Relaxed surfaces of CO2 (P42/mnm)

Miller indices refer to the conventional cell with roughly a = 4.3 Å, c = 4.8 Å. A slab's termination, or an adsorbate's site, needn't be the most stable one. Unless it was free, the lattice is the bulk crystal's, which may come from another functional.

A (101) slab (10 C and 20 O atoms), relaxed in r2SCAN:
30
Lattice="4.3655 0 0 0 6.37 0 0 0 26.9315" pbc="T T F"
O 2.95 0.868 6.488
O 3.599 4.053 6.488
C 2.166 0.27 7.099
C 0.017 3.455 7.099
O 0.807 2.855 7.702
O 1.376 6.04 7.702
O 3.548 0.965 9.686
O 3 4.15 9.686
C 0 0.4 10.284
C 2.182 3.585 10.284
O 1.365 3.019 10.882
O 0.818 6.204 10.882
O 3.002 1.144 12.868
O 3.546 4.329 12.868
C 2.183 0.58 13.466
C 0 3.765 13.466
O 1.364 0.015 14.063
O 0.819 3.2 14.063
O 3.547 1.325 16.049
O 3.001 4.51 16.049
C 4.365 0.76 16.648
C 2.183 3.945 16.648
O 0.817 0.194 17.246
O 1.366 3.379 17.246
O 2.99 1.489 19.229
O 3.559 4.674 19.229
C 2.199 0.889 19.833
C 4.349 4.074 19.833
O 1.416 0.291 20.443
O 0.767 3.476 20.443

A (102) slab (12 C and 24 O atoms), relaxed in r2SCAN:
36
Lattice="4.3655 0 0 0 9.8869 0 0 0 25.0554" pbc="T T F"
O 3.613 6.745 6.514
C 0.044 6.005 6.921
O 0.844 5.261 7.311
O 2.951 9.797 7.509
C 2.164 9.044 7.907
O 1.37 8.29 8.296
O 3.523 2.921 8.561
C 4.341 2.186 8.927
O 0.798 1.449 9.287
O 3.005 5.901 9.595
C 2.185 5.179 9.983
O 1.363 4.458 10.373
O 3.545 8.924 10.59
C 4.362 8.202 10.985
O 0.815 7.48 11.38
O 3.007 2.063 11.616
C 2.184 1.339 11.997
O 1.361 0.616 12.378
O 3.544 5.075 12.677
C 0.001 4.351 13.058
O 0.824 3.627 13.44
O 2.998 8.097 13.675
C 2.18 7.376 14.07
O 1.362 6.653 14.466
O 3.546 1.232 14.682
C 0.002 0.512 15.072
O 0.822 9.676 15.46
O 2.98 4.241 15.768
C 2.158 3.504 16.128
O 1.34 2.769 16.495
O 3.553 7.287 16.76
C 4.347 6.533 17.149
O 0.768 5.78 17.546
O 3.027 0.429 17.744
C 2.227 9.572 18.135
O 1.43 8.832 18.542

A (001) slab (16 C and 32 O atoms), relaxed in r2SCAN:
48
Lattice="4.3655 0 0 0 8.7311 0 0 0 31.5754" pbc="T T F"
O 0.77 3.497 6.526
C 0 4.366 6.536
O 3.596 5.234 6.526
C 2.167 2.159 8.842
O 2.986 2.982 8.808
O 1.38 5.749 8.808
C 2.199 6.572 8.842
O 1.351 1.336 8.867
O 3.014 7.395 8.867
O 0.824 3.549 11.137
C 0 4.366 11.138
O 3.542 5.182 11.137
C 0 0 11.167
O 3.55 0.825 11.168
O 0.816 7.906 11.168
O 1.367 1.37 13.472
C 2.188 2.191 13.47
O 3.008 3.012 13.468
O 1.357 5.719 13.468
C 2.178 6.54 13.47
O 2.998 7.361 13.472
C 0 0 15.783
O 3.545 0.821 15.783
O 0.82 3.545 15.793
C 0 4.366 15.793
O 3.545 5.186 15.793
O 0.82 7.911 15.783
O 1.357 1.354 18.107
C 2.178 2.175 18.105
O 2.998 2.995 18.103
O 1.367 5.736 18.103
C 2.188 6.556 18.105
O 3.008 7.377 18.107
C 0 0 20.438
O 3.542 0.817 20.438
O 0.816 3.54 20.407
C 0 4.366 20.408
O 3.55 5.191 20.407
O 0.824 7.914 20.438
C 2.199 2.206 22.734
O 3.014 3.03 22.708
O 1.351 5.701 22.708
C 2.167 6.525 22.734
O 1.38 1.383 22.767
O 2.986 7.348 22.767
C 0 0 25.04
O 3.596 0.869 25.05
O 0.77 7.862 25.05

A (103) slab (16 C and 32 O atoms), relaxed in r2SCAN:
48
Lattice="4.3655 0 0 0 13.8939 0 0 0 23.7707" pbc="T T F"
O 3.615 6.45 6.509
O 2.934 13.397 6.509
C 0.047 5.661 6.806
C 2.136 12.608 6.806
O 0.848 4.869 7.084
O 1.334 11.816 7.084
O 3.527 2.344 7.976
O 3.021 9.291 7.976
C 4.343 1.564 8.241
C 2.205 8.511 8.241
O 0.798 0.783 8.498
O 1.385 7.73 8.498
O 3.006 5.153 9.431
O 3.543 12.1 9.431
C 2.186 4.38 9.707
C 4.363 11.327 9.707
O 1.366 3.608 9.984
O 0.817 10.555 9.984
O 3.001 1.043 10.876
O 3.547 7.989 10.876
C 2.181 0.269 11.15
C 0.002 7.216 11.15
O 0.822 6.442 11.424
O 1.361 13.389 11.424
O 3.544 3.868 12.346
O 3.005 10.815 12.346
C 4.364 3.094 12.62
C 2.185 10.041 12.62
O 0.818 2.321 12.895
O 1.365 9.268 12.895
O 3 6.703 13.787
O 3.548 13.65 13.787
C 2.18 5.93 14.064
C 0.003 12.877 14.064
O 1.36 5.157 14.34
O 0.823 12.104 14.34
O 2.981 2.58 15.273
O 3.568 9.527 15.273
C 2.161 1.799 15.53
C 0.022 8.746 15.53
O 1.344 1.019 15.795
O 0.838 7.966 15.795
O 3.517 5.441 16.687
O 3.031 12.388 16.687
C 4.318 4.65 16.965
C 2.23 11.596 16.965
O 0.751 3.86 17.262
O 1.432 10.807 17.262
